Computed properties of BaSrLa2Al4O12 (I4/mmm)

BaSrLa2Al4O12 was derived from BaLaFe2O6 (P4/mmm; itself a constructed crystal) by replacing Fe by Al, then replacing 50% of the Ba by Sr in an ordered pattern.

Method
VASP relaxed the cell in r2SCAN, with PBE PAW potentials (O, Al, Sr_sv, Ba_sv_GW, La), a 520 eV cutoff, Gaussian smearing of 0.1 eV. A copy was also relaxed with the machine-learned potential SevenNet-l3i5.

Computing times, on virtual CPUs of a shared Intel Xeon server
Method | k-points | One run
r2SCAN (VASP) | 6×6×6 | not given
r2SCAN (GPAW) | 6×6×6 | 16 min on 8 CPUs
TM (VASP) | 6×6×6 | not given
SevenNet-l3i5 | n/a | 1.6 s on 1 CPU
One run is the wall time to compute the 20-atom cell from scratch, at fixed geometry with those k-points, plus any analysis of its bands, orbitals and charges, which differs between methods.

The density of states is a broadened average over interpolated bands, and can be 20% or more from the value at the Fermi level itself.

Structure
data_BaSrLa2Al4O12
_symmetry_space_group_name_H-M 'I4/mmm'
_symmetry_Int_Tables_number 139
_cell_length_a 5.411
_cell_length_b 5.411
_cell_length_c 15.242
_cell_angle_alpha 90
_cell_angle_beta 90
_cell_angle_gamma 90
loop_
_atom_site_label
_atom_site_fract_x
_atom_site_fract_y
_atom_site_fract_z
O1 0 0.5 0
O2 0 0.5 0.25
O3 0.2475 0.2475 0.131
Al1 0 0.5 0.1246
Sr1 0 0 0
Ba1 0 0 0.5
La1 0 0 0.2488

Stability
At 0 K, SevenNet-l3i5 finds no imaginary vibration in a supercell of 80 atoms. Its r2SCAN energy of mixing from BaLaAl2O6 and SrLaAl2O6 in the P4/mmm structure is +4 meV/atom.

Properties
Formation energy (eV/atom): r2SCAN gives −3.274, SevenNet-l3i5 gives −2.938
Volume per atom (Å³): r2SCAN gives 11.16, SevenNet-l3i5 gives 11.51
Bulk modulus (GPa): SevenNet-l3i5 gives 172
Density of states within 0.4 eV of E_F (states/eV per atom): r2SCAN gives 0.60

It has no band gap in r2SCAN, and the states at the Fermi level are mainly O p.